Relaxed structures: amorphous SiO2/HfO2 with an oxide layer of 75% Li and 25% Bi

Each slab has the added oxide between SiO2 below and HfO2 above. Learned potentials melted, quenched and relaxed it. DFT then relaxed only its middle, for up to 12 steps.

A slab (Bi2Hf24Li6O102Si24), relaxed in r2SCAN:
158
Lattice="10.5 0 0 0 10.5 0 0 0 28" pbc="T T F"
O 4.016 4.548 5.392
O 1.372 5.433 5.511
O 9.2 5.596 5.464
O 5.059 8.904 5.473
O 6.581 5.103 5.598
O 3.246 7.139 5.572
O 7.426 7.683 5.637
O 7.062 10.428 5.71
O 5.934 2.507 5.756
O 8.515 2.015 5.859
O 2.529 9.743 5.85
O 0.161 3.307 6.032
Si 2.9 5.617 5.979
Si 7.759 6.128 6.046
Si 5.436 4.038 6.064
Si 3.629 8.592 6.144
Si 6.535 8.962 6.139
O 0.315 0.647 6.162
Si 0.003 4.905 6.185
Si 7.073 1.446 6.29
Si 9.963 1.967 6.562
Si 1.467 10.311 6.935
O 2.956 5.472 7.605
O 5.168 4.098 7.679
O 7.894 6.068 7.657
O 0.84 8.974 7.654
O 10.377 5.223 7.784
O 3.792 8.636 7.779
O 6.391 8.9 7.778
O 7.075 1.338 7.908
O 2.117 0.875 8.009
O 5.305 6.587 8.138
O 9.82 1.981 8.182
Si 4.356 5.309 8.403
O 4.625 1.343 8.488
Si 5.158 8.145 8.521
Si 9.157 5.873 8.637
Si 10.333 8.828 8.914
O 9.222 10.016 8.927
O 9.621 7.403 8.986
Si 3.168 1.364 9.115
Li 0.72 3.26 9.073
Si 6.206 1.388 9.336
Si 9.32 1.059 9.457
O 2.624 2.888 9.475
O 3.889 5.158 9.928
O 9.297 5.094 10.067
O 4.878 8.382 10.077
O 6.205 0.009 10.243
O 8.06 1.713 10.154
O 5.761 2.736 10.16
O 0.783 9.048 10.217
O 2.771 0.453 10.415
O 0.177 1.117 10.403
Si 2.92 4.047 10.613
O 1.372 4.582 10.819
Si 1.285 10.489 10.884
Li 7.973 3.522 11.09
Si 5.609 9.326 11.194
Si 10.381 5.074 11.403
Si 5.484 3.201 11.713
O 3.817 3.47 11.823
Li 0.234 8.272 12.006
O 6.49 8.271 12.048
O 9.7 3.788 12.134
O 6.491 4.354 12.063
O 10.483 6.381 12.3
O 4.71 10.078 12.362
O 1.125 10.151 12.411
O 5.847 1.917 12.622
Bi 9.018 0.271 13.289
O 9.395 8.707 13.281
Si 5.482 0.592 13.449
Si 9.483 3.667 13.796
Li 6.821 4.736 13.861
O 6.832 10.281 13.909
Hf 6.218 7.972 14.034
O 8.429 2.517 14.162
O 8.941 5.127 14.228
O 0.492 3.234 14.3
Hf 9.759 7.041 14.417
Bi 2.219 9.855 14.396
O 4.489 1.069 14.626
O 5.625 6.106 14.56
O 0.171 0.595 14.781
O 4.549 8.641 14.838
O 1.129 8.056 14.851
O 7.886 7.637 15.106
Si 0.583 2.059 15.45
O 2.108 1.76 15.942
O 5.797 3.563 15.935
Hf 4.094 2.451 16.059
Li 7.749 2.64 16.068
O 3.248 4.299 16.323
O 10.219 6.393 16.309
Hf 5.037 5.389 16.372
O 10.008 2.55 16.547
O 2.617 9.527 16.615
O 9.737 8.999 16.748
O 6.295 9.624 16.665
Hf 4.504 8.515 16.87
O 3.368 6.804 16.988
Hf 0.969 8.142 17.04
Hf 7.937 8.307 17.136
O 5.95 7.06 17.194
O 4.412 1.417 17.693
O 7.814 1.522 17.806
Hf 2.617 5.261 18.184
Hf 9.823 5.569 18.186
Hf 2.506 0.367 18.277
Hf 6.307 0.365 18.252
O 1.077 6.685 18.428
O 8.309 6.808 18.357
O 1.013 1.508 18.534
Hf 9.634 2.168 18.461
O 8.612 3.966 18.587
O 4.493 4.678 18.564
O 0.934 4.151 18.654
O 1.269 9.344 18.703
O 4.488 9.51 18.671
O 7.733 9.48 18.759
Li 6.514 6.635 18.957
O 2.786 0.254 20.342
O 6.289 0.252 20.34
O 9.785 0.253 20.345
O 2.787 5.501 20.331
O 6.289 5.503 20.33
O 9.787 5.501 20.329
O 2.787 2.973 20.529
O 6.285 2.974 20.53
O 9.785 2.974 20.531
O 2.787 8.227 20.535
O 6.286 8.226 20.534
O 9.787 8.226 20.535
Hf 1.037 4.088 20.812
Hf 4.536 4.087 20.814
Hf 8.035 4.088 20.812
Hf 1.037 9.341 20.827
Hf 4.537 9.339 20.825
Hf 8.036 9.34 20.826
Hf 2.786 1.504 21.924
Hf 6.286 1.502 21.924
Hf 9.785 1.506 21.926
Hf 2.786 6.749 21.917
Hf 6.286 6.749 21.917
Hf 9.786 6.748 21.917
O 1.037 0.207 22.302
O 4.54 0.205 22.298
O 8.034 0.207 22.301
O 1.036 2.649 22.341
O 4.535 2.647 22.345
O 8.034 2.649 22.343
O 1.036 5.453 22.287
O 4.537 5.453 22.287
O 8.039 5.454 22.287
O 1.036 7.893 22.346
O 4.535 7.893 22.346
O 8.034 7.894 22.345

A slab (Bi2Hf24Li6O102Si24), relaxed in r2SCAN:
158
Lattice="10.5 0 0 0 10.5 0 0 0 28" pbc="T T F"
O 4.233 2.712 5.221
O 6.726 3.791 5.151
O 1.91 1.123 5.61
O 9.252 4.657 5.647
Si 5.255 3.833 5.836
O 4.84 5.424 5.815
O 0.233 6.815 5.964
O 0.331 9.541 5.986
Si 3.357 1.663 6.137
Si 7.985 3.82 6.179
O 4.16 0.255 6.365
O 8.543 8.26 6.44
O 8.288 2.269 6.497
Si 10.364 5.351 6.603
Si 10.164 8.204 6.599
Si 1.011 0.326 6.712
O 1.026 4.237 6.745
O 6.202 9.382 6.839
O 4.175 7.852 6.971
Si 4.406 6.244 7.181
Si 4.647 9.438 7.218
O 10.489 1.35 7.417
O 2.946 2.609 7.418
O 5.408 3.419 7.433
Si 7.622 9.087 7.493
O 7.623 4.59 7.569
O 3.037 5.492 7.571
Si 8.918 1.454 7.736
Si 2.288 4.052 7.746
O 8.337 10.475 7.829
O 1.908 10.267 7.936
O 9.9 5.67 8.135
O 10.433 8.205 8.213
Si 6.268 4.406 8.422
O 5.475 5.844 8.389
O 4.267 9.809 8.759
O 7.386 8.302 8.878
O 8.599 2.178 9.133
Si 10.288 6.881 9.141
O 1.909 4.085 9.346
Si 2.859 10.418 9.294
O 6.176 3.733 9.839
O 3.163 1.351 9.863
O 1.151 6.626 9.913
Li 4.89 2.27 10.147
O 9.035 6.935 10.249
Si 7.524 7.577 10.273
Li 1.936 2.499 10.424
Si 1.995 5.347 10.434
O 3.532 5.861 10.461
O 2.379 9.41 10.534
O 6.258 6.655 10.641
Si 9.084 2.082 10.728
O 8.405 0.664 11.097
O 0.201 1.878 11.232
Si 4.774 6.468 11.285
O 7.34 8.754 11.377
O 8.566 3.344 11.595
Li 6.426 3.619 11.597
O 1.338 4.777 11.767
O 4.287 7.964 11.827
Si 3.016 9.046 11.978
Si 8.276 9.892 12.04
O 5.256 2.125 12.178
O 2.545 2.225 12.408
O 5.051 5.352 12.417
O 9.628 9.241 12.539
Li 5.672 9.302 12.498
O 3.869 10.348 12.575
Si 0.965 1.918 12.762
Bi 9.874 4.718 12.785
Si 3.968 1.506 12.855
O 1.968 8.605 13.12
O 7.286 10.321 13.257
O 0.218 3.044 13.626
O 1.056 0.593 13.659
O 7.228 6.059 13.712
Si 5.7 5.513 13.905
Li 6.17 2.187 14.085
Hf 0.306 9.262 14.121
O 4.1 1.543 14.52
O 5.737 4.036 14.552
Li 2.848 10.34 14.575
O 4.764 6.565 14.696
Si 7.63 10.106 14.857
O 9.977 7.64 15.051
O 9.192 10.478 15.141
O 9.338 4.902 15.165
O 7.285 8.557 15.216
Hf 8.213 6.654 15.342
O 6.625 0.7 15.455
O 4.084 9.417 15.554
Bi 4.046 3.537 15.936
O 0.936 9.565 16.167
Hf 5.01 7.762 16.289
Hf 4.896 0.486 16.509
O 6.615 6.325 16.615
O 0.483 2.554 16.817
O 1.15 5.946 16.77
O 5.656 2.56 16.87
Hf 10.187 4.462 16.934
Hf 10.207 0.563 17.09
Hf 0.189 7.853 17.109
O 3.237 1.527 17.171
O 5.838 9.39 17.306
O 9.125 6.451 17.36
O 3.785 7.007 17.581
O 8.414 1.088 17.8
O 9.298 9.204 17.767
O 8.489 4.016 17.914
O 3.242 4.125 17.993
Hf 7.053 2.576 18.338
Hf 1.954 2.502 18.381
Hf 2.37 5.929 18.42
Hf 7.408 5.878 18.419
Hf 7.422 9.654 18.485
O 0.784 0.846 18.787
O 0.837 4.283 18.844
O 1.053 7.561 18.849
O 6.147 0.791 18.91
O 6.176 4.349 18.928
O 6.754 7.736 18.931
O 2.18 2.515 20.531
O 7.43 2.518 20.531
O 2.178 6.006 20.533
O 7.429 6.008 20.533
O 2.176 9.507 20.529
O 7.426 9.511 20.527
O 4.903 2.508 20.731
O 10.151 2.51 20.725
O 4.901 6.006 20.732
O 10.151 6.009 20.729
O 4.898 9.504 20.725
O 10.149 9.51 20.719
Hf 0.764 0.759 21.011
Hf 6.012 0.756 21.013
Hf 0.767 4.259 21.015
Hf 6.017 4.258 21.019
Hf 0.763 7.758 21.012
Hf 6.012 7.756 21.015
Hf 3.428 2.506 22.118
Hf 8.678 2.508 22.115
Hf 3.427 6.003 22.12
Hf 8.678 6.008 22.118
Hf 3.426 9.502 22.116
Hf 8.678 9.508 22.111
O 2.13 0.76 22.485
O 4.571 0.75 22.538
O 7.381 0.762 22.484
O 9.823 0.756 22.536
O 2.134 4.258 22.493
O 4.576 4.254 22.545
O 7.384 4.261 22.494
O 9.826 4.257 22.538
O 2.13 7.755 22.488
O 4.571 7.756 22.543
O 7.382 7.763 22.486
O 9.823 7.762 22.537

A slab (Bi2Hf24Li6O102Si24), relaxed in r2SCAN:
158
Lattice="10.5 0 0 0 10.5 0 0 0 29" pbc="T T F"
O 2.177 1.953 5.461
O 4.917 3.121 5.723
O 10.025 1.533 5.879
O 7.594 2.522 5.976
O 1.139 9.95 5.981
O 7.888 10.375 6.108
Si 1.027 1.058 6.24
Si 3.613 2.255 6.234
O 4.228 0.771 6.408
Si 8.544 1.323 6.524
O 7.317 7.693 6.505
Si 6.32 3.353 6.56
O 6.665 4.953 6.568
O 0.892 7.412 6.72
O 9.104 5.886 6.841
O 3.289 8.769 6.859
Si 1.653 8.799 7.029
O 0.946 4.78 7.062
Si 7.544 6.204 7.148
Si 7.343 9.203 7.109
Si 0.102 6.146 7.37
Si 4.272 9.977 7.378
O 3.107 3.1 7.534
O 5.803 9.532 7.5
O 1.308 1.248 7.845
O 6.145 2.661 8.039
Si 2.081 4.221 8.07
O 8.712 1.345 8.169
O 3.034 5.487 8.425
O 8.376 9.32 8.389
O 1.35 9.315 8.57
O 7.179 6.339 8.727
O 3.615 0.023 8.763
O 10.498 6.438 8.95
Si 2.012 0.276 8.957
Si 8.544 0.18 9.293
O 1.264 3.681 9.388
Si 5.807 3.299 9.515
O 5.142 4.79 9.656
O 7.045 0.376 9.886
Si 3.723 5.548 9.903
O 4.76 2.27 10.185
O 6.395 8.255 10.238
Si 7.307 6.91 10.3
O 7.167 3.326 10.405
O 3.616 7.086 10.434
O 1.748 0.707 10.482
Si 10.356 6.759 10.488
O 9.515 10.426 10.557
O 8.85 7.262 10.7
Si 1.311 4.18 10.936
O 0.977 7.816 10.928
Si 6.489 9.71 10.885
O 2.86 4.724 11.025
O 0.186 5.349 11.238
O 5.104 10.34 11.341
Si 4.916 1.429 11.541
Si 2.508 7.728 11.484
O 6.802 6.149 11.653
O 2.89 9.258 11.812
Si 2.349 0.263 11.934
Si 7.429 2.823 11.932
O 8.614 1.759 12.008
Si 8.857 0.141 12.081
O 1.012 3.178 12.14
O 7.503 9.732 12.136
O 3.497 1.418 12.278
O 6.068 2.084 12.466
O 7.835 4.098 12.846
O 2.495 6.885 12.835
Si 6.79 5.392 13.137
Li 2.33 2.459 13.224
O 1.541 0.467 13.276
O 5.342 4.801 13.392
O 9.597 10.224 13.404
Li 3.825 5.761 13.475
Bi 10.332 4.064 13.889
O 7.369 6.069 14.517
O 9.229 2.272 14.625
Hf 0.2 0.779 14.729
O 1.425 2.797 14.75
Bi 1.911 7.723 14.813
Li 5.361 3.895 14.993
O 0.521 6.16 15.026
O 3.469 6.393 15.201
Li 5.392 0.205 15.908
O 0.231 9.75 15.93
Li 9.172 8.796 16.081
O 3.658 1.057 16.371
O 7.065 1.085 16.384
O 4.051 3.762 16.378
O 6.829 3.827 16.392
Hf 8.473 2.535 16.508
O 9.259 4.474 16.529
Hf 2.318 2.599 16.6
Hf 7.367 5.735 16.58
O 0.202 1.695 16.685
Li 5.464 2.616 17.017
Hf 3.558 5.599 16.991
Hf 0.215 5.752 17.046
O 5.519 6.531 17.041
O 8.957 7.09 16.973
O 1.756 4.476 17.232
O 1.903 7.108 17.166
O 5.436 9.608 17.54
O 8.832 9.712 17.779
O 1.971 9.794 17.979
Hf 0.151 0.164 18.09
Hf 3.76 0.22 18.277
Hf 7.085 0.204 18.277
O 2.131 1.829 18.437
O 8.736 1.813 18.378
O 5.428 1.601 18.543
Hf 5.461 7.677 18.807
O 7.305 6.144 18.89
Hf 8.858 7.811 18.929
O 0.08 6.156 19.018
O 3.706 6.175 18.988
Hf 1.962 7.965 18.995
O 0.125 8.762 19.247
O 3.811 8.782 19.277
O 7.089 8.767 19.29
O 0.183 3.479 19.959
O 3.704 3.51 19.962
O 7.181 3.491 19.98
O 0.153 0.906 20.109
O 3.649 0.942 20.221
O 7.233 0.926 20.212
Hf 1.943 2.512 20.388
Hf 5.437 2.501 20.415
Hf 8.932 2.494 20.389
O 1.922 6.921 20.789
O 5.424 6.92 20.783
O 8.937 6.917 20.787
Hf 0.194 5.383 20.987
Hf 3.694 5.386 20.985
Hf 7.199 5.384 20.985
O 1.943 4.398 21.484
O 5.444 4.4 21.482
O 8.943 4.394 21.493
O 1.927 9.491 21.465
O 5.433 9.493 21.453
O 8.927 9.487 21.468
Hf 0.173 0.09 22.012
Hf 3.675 0.092 22.002
Hf 7.176 0.092 22.014
O 1.933 1.428 22.168
O 5.432 1.428 22.17
O 8.934 1.424 22.186
Hf 1.93 7.823 22.594
Hf 5.431 7.828 22.589
Hf 8.933 7.82 22.595
O 0.184 6.569 22.732
O 3.684 6.573 22.726
O 7.184 6.575 22.723
O 0.179 9.01 23.314
O 3.686 9.014 23.305
O 7.173 9.013 23.314

A slab (Bi2Hf24Li6O102Si24), relaxed in r2SCAN:
158
Lattice="10.5 0 0 0 10.5 0 0 0 28" pbc="T T F"
O 7.251 0.693 5.32
O 4.544 0.043 5.404
O 0.292 7.362 5.351
O 9.718 9.804 5.436
O 3.735 7.748 5.545
O 1.915 9.595 5.476
O 5.562 2.706 5.794
O 0.119 4.393 5.768
Si 0.486 8.895 5.92
Si 3.477 9.357 5.926
Si 5.759 1.071 5.957
Si 8.717 0.44 6.052
O 9.642 1.796 6.05
O 4.323 5.068 6.05
Si 0.344 5.976 6.247
Si 3.5 6.407 6.507
Si 5.507 4.121 6.666
O 1.92 6.02 6.725
Si 10.071 3.192 6.763
O 6.832 5.11 6.797
O 9.479 6.137 7.177
O 8.721 3.647 7.527
O 8.28 10.356 7.523
O 5.866 0.78 7.553
O 0.529 8.757 7.554
O 3.595 9.379 7.554
Si 8.234 5.179 7.664
O 4.152 6.838 7.934
O 6.113 8.684 7.94
O 0.654 3.058 7.979
O 5.189 3.599 8.174
Si 6.819 10.139 8.207
Si 4.563 8.34 8.358
O 0.574 0.648 8.55
Si 0.458 9.596 8.927
O 7.473 5.004 9.159
Si 0.677 2.114 9.305
Li 3.569 2.475 9.477
Si 6.117 4.106 9.512
O 9.586 9.067 9.705
O 7.046 10.248 9.744
O 4.646 9.031 9.881
O 9.713 2.211 10.033
O 1.617 9.147 9.981
O 1.917 2.473 10.234
O 6.236 2.7 10.368
O 5.209 5.132 10.387
O 6.296 7.612 10.764
Si 6.18 9.309 10.776
O 9.098 6.841 11.225
Si 9.14 8.488 11.174
Si 5.777 6.255 11.431
Si 9.373 2.586 11.549
O 9.186 4.184 11.623
Si 1.482 9.087 11.593
O 5.718 0.22 11.658
Si 6.423 1.715 11.702
O 7.772 9.138 11.77
O 8.027 1.795 12.082
O 10.447 8.847 12.1
O 7.021 5.552 12.216
Si 8.67 5.61 12.199
O 2.373 7.872 12.179
O 1.907 10.494 12.262
O 0.14 2.132 12.443
Li 1.72 3.472 12.489
O 4.638 6.629 12.51
O 5.573 2.323 12.925
Li 3.871 0.575 13.011
Si 3.67 7.773 13.143
Si 1.176 1.107 13.282
Li 7.236 8.637 13.532
O 4.329 9.199 13.468
O 2.431 1.954 13.743
O 9.128 5.751 13.728
O 4.237 4.22 14.037
O 1.304 4.649 14.028
O 0.141 0.351 14.282
Li 8.948 1.381 14.283
Si 5.212 2.995 14.374
O 8.733 8.746 14.568
O 3.303 7.242 14.655
Bi 0.253 8.856 14.992
O 9.634 2.922 15.108
Bi 6.546 5.845 15.094
O 6.519 3.453 15.227
Hf 10.155 4.798 15.229
Hf 2.845 5.155 15.164
O 6.318 8.195 15.231
O 4.687 1.815 15.362
Hf 4.33 8.962 15.677
O 2.91 10.311 16.012
O 8.077 0.918 16.081
O 1.096 6.108 16.156
Hf 7.794 9.373 16.245
O 4.804 5.623 16.346
O 8.305 5.707 16.314
O 2.72 3.815 16.592
O 5.752 10.285 16.567
Hf 3.058 1.794 16.738
O 1.064 1.456 16.814
O 9.874 9.473 16.823
Hf 6.355 1.846 16.95
Hf 9.656 2.14 17.007
O 10.145 4.078 17.359
O 4.291 8.3 17.51
O 4.789 2.862 17.785
O 7.834 3.013 17.759
O 1.437 8.351 17.955
O 7.245 8.56 18.013
Hf 1.212 6.474 18.084
Hf 1.133 10.311 18.144
Hf 4.639 4.811 18.162
Hf 8.37 4.921 18.18
Hf 5.541 9.43 18.478
O 2.915 0.789 18.586
O 6.463 5.602 18.637
O 6.373 0.807 18.727
O 10.014 0.875 18.73
O 3.026 5.901 18.723
O 9.821 6.342 18.763
Li 8.687 8.534 19.092
O 1.251 4.755 20.37
O 4.751 4.753 20.368
O 8.248 4.756 20.371
O 1.253 10.006 20.367
O 4.749 10.002 20.369
O 8.248 10.005 20.366
O 1.251 2.032 20.563
O 4.75 2.029 20.564
O 8.25 2.031 20.562
O 1.249 7.28 20.561
O 4.75 7.278 20.563
O 8.249 7.28 20.562
Hf 2.999 0.915 20.854
Hf 6.5 0.915 20.853
Hf 10 0.918 20.85
Hf 2.999 6.164 20.852
Hf 6.499 6.164 20.854
Hf 9.999 6.166 20.854
Hf 8.25 8.751 21.95
Hf 1.252 3.501 21.954
Hf 4.751 3.499 21.952
Hf 8.25 3.5 21.954
Hf 4.75 8.748 21.952
Hf 1.251 8.751 21.95
O 3.001 4.792 22.325
O 6.498 4.791 22.326
O 10 4.794 22.327
O 2.999 10.041 22.326
O 6.5 10.041 22.325
O 9.999 10.044 22.32
O 3 2.35 22.381
O 6.501 2.35 22.38
O 10 2.352 22.378
O 2.999 7.6 22.377
O 6.5 7.6 22.379
O 10 7.603 22.378

A slab (Bi2Hf24Li6O102Si24), relaxed in r2SCAN:
158
Lattice="10.5 0 0 0 10.5 0 0 0 28" pbc="T T F"
O 6.674 5.241 5.24
O 9.338 4.465 5.38
O 5.724 2.921 5.484
O 8.583 6.984 5.469
O 5.652 0.36 5.613
O 3.814 4.537 5.695
O 0.122 8.522 5.711
O 7.84 9.416 5.707
O 0.932 2.723 5.756
Si 5.435 4.437 5.938
Si 8.158 5.497 5.869
O 5.369 8.294 5.86
O 1.144 0.239 5.954
O 3.397 1.702 6.047
O 3.029 6.829 6.076
Si 9.041 8.372 6.125
Si 5.002 1.686 6.23
Si 0.051 3.935 6.334
Si 6.322 9.556 6.274
Si 1.845 1.586 6.457
O 1.177 5.092 6.556
O 2.973 9.179 6.601
Si 1.333 9.261 6.558
Si 2.759 5.348 6.657
Si 4.019 7.942 6.692
O 5.596 4.886 7.501
O 8.157 5.403 7.497
O 9.838 3.473 7.729
O 8.956 8.503 7.747
O 5.412 1.902 7.775
O 6.14 9.698 7.891
O 1.737 1.59 8.076
O 4.577 7.365 8.128
O 0.969 8.95 8.115
O 3.217 5.222 8.24
Si 8.679 4.283 8.547
Si 4.744 5.787 8.554
O 9.903 0.354 8.809
Si 9.995 9.21 8.76
O 7.448 3.324 9.005
Si 6.327 2.173 9.075
Si 0.603 1.439 9.32
O 7.144 0.87 9.522
Si 6.533 9.845 9.494
O 0.698 3.066 9.632
O 9.371 4.975 9.827
Li 2.514 4.176 9.973
O 7.482 8.729 10.049
O 5.229 2.664 10.128
O 5.119 5.543 10.062
O 10.078 8.403 10.144
Li 8.163 6.964 10.382
O 5.275 10.031 10.589
Si 10.481 4.101 10.677
O 0.659 0.973 10.917
O 1.207 4.903 11.295
Si 4.772 2.925 11.636
O 3.282 3.475 11.569
Si 0.062 8.004 11.623
O 9.683 3.102 11.668
Si 5.521 5.805 11.654
O 6.832 6.648 11.741
O 1.663 7.833 11.707
O 9.682 6.614 11.893
Li 7.192 8.449 11.898
Si 0.02 1.79 12.234
O 5.726 4.176 12.233
Si 5.297 10.445 12.175
O 4.936 1.525 12.441
O 4.231 6.447 12.385
O 10.111 9.065 12.727
O 6.877 10.284 12.717
O 9.378 0.965 13.032
O 4.337 9.412 12.958
Hf 2.095 4.166 13.114
Hf 3.001 7.873 13.1
O 1.217 2.353 13.158
Si 9.468 5.865 13.342
O 8.138 5.019 13.561
Si 7.956 0.557 13.721
O 0.252 4.95 13.828
O 3.708 4.214 14.243
O 7.271 1.896 14.289
O 2.326 6.381 14.374
O 9.716 7.096 14.39
Bi 6.661 3.856 14.495
O 1.861 9.002 14.531
Hf 10.399 9.082 14.692
O 8.359 9.95 14.874
Hf 0.517 5.925 15.736
Hf 3.475 5.424 15.903
O 10.408 0.068 16.337
O 1.775 4.474 16.34
O 9.389 4.949 16.336
O 4.74 7.074 16.413
O 4.429 0.534 16.537
O 10.122 7.896 16.529
Bi 3.338 9.143 16.509
O 4.699 3.987 16.559
Li 3.522 2.291 16.661
Hf 8.569 9.714 17.019
Li 8.509 6.698 17.07
O 1.963 6.872 17.057
O 7.371 8.179 17.189
O 7.313 3.258 17.347
O 7.392 0.562 17.646
O 2.082 1.961 17.81
Hf 0.695 0.787 18.128
Hf 8.893 4.192 18.052
Hf 5.836 7.309 18.121
O 1.861 9.475 18.096
Hf 5.542 0.572 18.155
Hf 5.74 4.109 18.206
O 7.19 5.677 18.2
Hf 0.675 7.781 18.276
Li 1.625 3.687 18.48
O 9.88 2.446 18.631
O 4.848 9.178 18.582
O 4.819 2.341 18.733
O 4.587 5.779 18.735
O 9.957 5.989 18.693
O 9.766 9.382 18.697
O 0.655 0.592 20.341
O 5.904 0.584 20.336
O 0.649 4.101 20.338
O 5.898 4.087 20.331
O 0.657 7.606 20.348
O 5.905 7.582 20.339
O 3.374 0.59 20.533
O 8.624 0.591 20.537
O 3.369 4.09 20.524
O 8.621 4.096 20.531
O 3.375 7.593 20.536
O 8.627 7.595 20.543
Hf 4.485 2.341 20.813
Hf 9.734 2.345 20.818
Hf 4.489 5.839 20.814
Hf 9.739 5.845 20.827
Hf 4.49 9.341 20.82
Hf 9.743 9.345 20.832
Hf 1.901 0.594 21.926
Hf 7.15 0.588 21.924
Hf 1.901 4.094 21.921
Hf 7.147 4.089 21.919
Hf 1.907 7.595 21.931
Hf 7.152 7.588 21.928
O 3.044 2.344 22.343
O 5.849 2.34 22.29
O 8.292 2.342 22.343
O 0.601 2.353 22.292
O 0.608 5.849 22.301
O 3.051 5.84 22.342
O 5.854 5.833 22.293
O 3.05 9.345 22.348
O 5.855 9.337 22.297
O 0.606 9.353 22.312
O 8.296 5.838 22.352
O 8.296 9.342 22.354

A slab (Bi2Hf24Li6O102Si24), relaxed in r2SCAN:
158
Lattice="10.5 0 0 0 10.5 0 0 0 28" pbc="T T F"
O 9.456 5.36 5.372
O 6.75 5.894 5.394
O 4.896 7.964 5.368
O 4.37 0.25 5.669
O 0.571 7.324 5.669
O 1.628 4.806 5.755
O 4.18 5.397 5.826
O 2.514 9.02 5.77
Si 5.356 6.507 5.987
O 6.089 2.103 6.135
O 3.513 2.834 6.114
Si 0.357 5.767 6.108
Si 4.083 9.208 6.093
O 0.042 10.028 6.123
Si 8.049 5.33 6.199
Si 1.043 8.726 6.329
Si 3.06 4.377 6.427
Si 4.574 1.642 6.487
O 7.927 3.803 6.708
O 8.487 1.21 6.904
Si 7.349 2.369 7.116
Si 9.803 0.37 7.327
O 8.207 6.273 7.52
O 5.62 6.753 7.57
O 0.142 5.611 7.729
O 4.476 9.098 7.673
O 1.114 8.47 7.921
O 0.369 1.413 8.031
O 4.504 1.344 8.091
O 2.906 4.525 8.051
Si 4.758 7.742 8.507
O 9.441 9.755 8.455
Si 9.351 6.058 8.634
O 6.78 2.412 8.652
O 3.315 7.041 8.674
Li 1.838 6.221 8.782
Li 5.096 5.267 8.945
Si 0.017 8.71 9.079
Li 3.96 10.444 9.299
Si 5.405 1.942 9.371
O 9.725 7.382 9.43
Si 0.801 1.73 9.578
Si 2.95 3.867 9.577
O 1.509 3.179 9.685
O 4.353 3.136 9.766
O 9.062 5.014 9.825
O 2.017 0.714 9.945
O 6.456 4.882 9.868
O 5.516 8.1 9.852
O 5.523 0.798 10.417
O 0.767 9.064 10.469
O 10.064 1.58 10.576
O 3.02 5.074 10.633
Si 7.705 4.599 10.743
O 3.413 9.387 10.808
Si 1.932 10.05 11.119
O 8.024 3.064 11.224
Si 4.633 8.396 11.186
Li 6.791 0.309 11.711
Si 9.18 2.118 11.876
O 3.943 7.145 11.875
Si 3.589 5.586 12.114
O 5.811 8.979 12.099
O 7.576 5.434 12.181
O 1.712 0.033 12.582
O 4.953 4.878 12.606
O 8.511 0.922 12.707
O 10.218 3.041 12.741
Bi 0.426 6.308 12.733
O 2.351 5.476 13.105
Si 6.376 5.343 13.307
Si 6.292 8.464 13.576
O 7.812 8.904 13.644
Li 2.098 1.497 13.867
O 6.132 6.88 13.888
O 0.615 7.845 14.017
Li 1.049 9.637 14.083
Si 10.323 3.539 14.303
O 10.302 5.151 14.337
O 6.736 4.319 14.478
O 5.248 9.363 14.455
O 6.514 1.145 14.653
Hf 8.41 10.47 14.741
O 3.751 1.211 14.761
Si 5.098 0.375 15.004
O 10.292 0.201 15.08
O 1.048 2.791 15.054
O 9.058 2.953 15.166
Hf 7.035 2.865 15.804
Bi 0.125 7.395 16.183
O 8.032 9.018 16.293
O 5.133 3.083 16.546
O 1.986 8.616 16.487
O 5.075 0.408 16.635
O 8.376 1.086 16.614
Hf 10.372 1.768 16.575
O 1.832 5.978 16.648
O 5.157 5.92 16.73
O 8.477 6.112 16.673
O 1.711 0.912 16.843
O 5.133 8.363 16.819
Hf 3.524 1.812 16.905
Hf 6.865 7.295 17.076
Hf 3.447 7.298 17.167
O 10.405 3.599 17.641
O 7.257 3.61 17.654
O 3.147 3.479 17.988
O 10.307 8.852 18.007
Hf 5.169 4.523 18.07
Hf 8.499 10.04 18.134
Hf 1.565 4.754 18.199
Hf 8.746 4.879 18.193
Hf 1.569 9.826 18.162
Hf 5.221 9.776 18.326
O 10.283 0.807 18.54
O 3.557 0.751 18.642
O 6.993 8.586 18.582
O 3.334 8.681 18.613
O 6.817 0.619 18.733
O 3.426 5.916 18.694
O 6.859 5.911 18.691
O 10.44 5.958 18.717
O 1.634 4.795 20.324
O 5.141 4.795 20.326
O 8.635 4.792 20.328
O 1.634 10.044 20.324
O 5.144 10.044 20.325
O 8.635 10.043 20.328
O 1.633 2.068 20.517
O 5.136 2.069 20.519
O 8.633 2.067 20.525
O 1.636 7.319 20.516
O 5.138 7.319 20.52
O 8.636 7.318 20.522
Hf 3.386 0.955 20.808
Hf 6.885 0.952 20.813
Hf 10.383 0.953 20.811
Hf 3.386 6.205 20.808
Hf 6.887 6.202 20.812
Hf 10.385 6.204 20.81
Hf 1.635 3.539 21.906
Hf 5.136 3.539 21.908
Hf 8.635 3.538 21.911
Hf 1.637 8.789 21.907
Hf 5.139 8.789 21.909
Hf 8.638 8.788 21.911
O 3.384 2.391 22.332
O 6.883 2.388 22.338
O 10.386 2.39 22.335
O 3.384 4.831 22.278
O 6.885 4.829 22.285
O 10.384 4.831 22.282
O 3.387 7.641 22.333
O 6.887 7.638 22.338
O 10.389 7.64 22.334
O 3.387 10.081 22.277
O 6.886 10.079 22.287
O 10.386 10.081 22.283
